Relaxed crystal structures

CoZrO4 (P2/c), relaxed in r2SCAN:
{"group": "P2/c", "cell": {"a": 4.714, "b": 5.132, "c": 5.018, "beta": 99.17}, "sites": [["Zr", "2f", 0.5, 0.7215, 0.25], ["Co", "2e", 0, 0.1617, 0.25], ["O", "4g", 0.2362, 0.0707, 0.9989], ["O", "4g", 0.2516, 0.4106, 0.4011]]}

Ba7Zr8O24 (Pm-3m), relaxed in r2SCAN:
{"group": "Pm-3m", "cell": {"a": 8.4}, "sites": [["Ba", "1b", 0.5, 0.5, 0.5], ["Ba", "3c", 0, 0.5, 0.5], ["Ba", "3d", 0.5, 0, 0], ["Zr", "8g", 0.2469, 0.2469, 0.2469], ["O", "12i", 0, 0.26, 0.26], ["O", "12j", 0.5, 0.2519, 0.2519]]}

Pb2Zr2O7 (Fd-3m), relaxed in r2SCAN:
{"group": "Fd-3m", "origin": 2, "cell": {"a": 10.726}, "sites": [["Pb", "16d", 0.5, 0.5, 0.5], ["Zr", "16c", 0, 0, 0], ["O", "48f", 0.3329, 0.125, 0.125], ["O", "8b", 0.375, 0.375, 0.375]]}

Pb2Zr2O7 (Imma), no spin, relaxed in r2SCAN:
{"group": "Imma", "cell": {"a": 7.373, "b": 7.669, "c": 10.929}, "sites": [["Zr", "4a", 0, 0, 0], ["Zr", "4d", 0.25, 0.25, 0.75], ["Pb", "4b", 0, 0, 0.5], ["Pb", "4c", 0.25, 0.25, 0.25], ["O", "4e", 0, 0.25, 0.4114], ["O", "4e", 0, 0.25, 0.0727], ["O", "4e", 0, 0.25, 0.6868], ["O", "16j", 0.2269, 0.0448, 0.8822]]}

Ag2ZrO4 (I41/a), relaxed in r2SCAN:
{"group": "I4_1/a", "origin": 2, "cell": {"a": 5.832, "c": 9.768}, "sites": [["Zr", "4b", 0, 0.25, 0.625], ["Ag", "8c", 0, 0, 0], ["O", "16f", 0.1731, 0.9086, 0.1864]]}

Ag3ZrO4 (C2/m), relaxed in r2SCAN:
{"group": "C2/m", "cell": {"a": 12.855, "b": 3.241, "c": 6.302, "beta": 106.78}, "sites": [["Zr", "2a", 0, 0, 0], ["Ag", "2d", 0, 0.5, 0.5], ["Ag", "4i", 0.234, 0, 0.7888], ["O", "4i", 0.5991, 0, 0.143], ["O", "4i", 0.0662, 0, 0.7247]]}

Ag9Zr3O16 (P-4), relaxed in r2SCAN:
{"group": "P-4", "cell": {"a": 5.842, "c": 9.839}, "sites": [["Ag", "1a", 0, 0, 0], ["Zr", "1d", 0.5, 0.5, 0.5], ["Zr", "2g", 0, 0.5, 0.751], ["Ag", "4h", -0.0097, 0.7491, 0.3786], ["Ag", "4h", 0.492, 0.2545, 0.875], ["O", "4h", 0.1767, 0.6479, 0.5602], ["O", "4h", 0.6358, 0.1799, 0.0613], ["O", "4h", 0.8118, 0.8192, 0.1941], ["O", "4h", 0.3308, 0.3285, 0.6936]]}

Ag4ZrO5 (C2/m), relaxed in r2SCAN:
{"group": "C2/m", "cell": {"a": 13, "b": 3.214, "c": 14.871, "beta": 95.55}, "sites": [["Zr", "4i", 0.5978, 0, 0.2037], ["Ag", "2a", 0, 0, 0], ["Ag", "4i", 0.1859, 0, 0.4042], ["Ag", "4i", 0.3254, 0, 0.1221], ["Ag", "4i", 0.874, 0, 0.2955], ["Ag", "2d", 0, 0.5, 0.5], ["O", "4i", 0.5205, 0, 0.9061], ["O", "4i", 0.1711, 0, 0.1463], ["O", "4i", 0.0256, 0, 0.2618], ["O", "4i", 0.7171, 0, 0.3167], ["O", "4i", 0.6522, 0, 0.4849]]}

Ag3ZrO6 (R-3), relaxed in r2SCAN:
{"group": "R-3", "cell": {"a": 7.234, "c": 8.66}, "sites": [["Zr", "3a", 0, 0, 0], ["Ag", "9e", 0.5, 0, 0], ["O", "18f", 0.2263, 0.2782, 0.1148]]}

Ag3Zr2O6 (P63/mcm), relaxed in r2SCAN:
{"group": "P6_3/mcm", "cell": {"a": 5.828, "c": 12.846}, "sites": [["Zr", "4d", "1/3", "2/3", 0], ["Ag", "6g", 0.4418, 0, 0.25], ["O", "12k", 0.4395, 0, 0.0932]]}

Ag3Zr2O6 (P-31m), relaxed in r2SCAN:
{"group": "P-31m", "cell": {"a": 5.858, "c": 6.419}, "sites": [["Zr", "2c", "1/3", "2/3", 0], ["Ag", "3g", 0.5, 0, 0.5], ["O", "6k", 0.4531, 0, 0.1883]]}

Ag7Zr4O12 (P31m), relaxed in r2SCAN:
{"group": "P31m", "cell": {"a": 5.786, "c": 12.862}, "sites": [["Zr", "2b", "1/3", "2/3", 0], ["Zr", "2b", "1/3", "2/3", 0.5057], ["Ag", "1a", 0, 0, 0.1226], ["Ag", "3c", 0.416, 0, 0.256], ["Ag", "3c", 0.5864, 0, 0.7545], ["O", "3c", 0.3975, 0, 0.0944], ["O", "3c", 0.5918, 0, 0.9147], ["O", "3c", 0.4323, 0, 0.4127], ["O", "3c", 0.5741, 0, 0.5978]]}
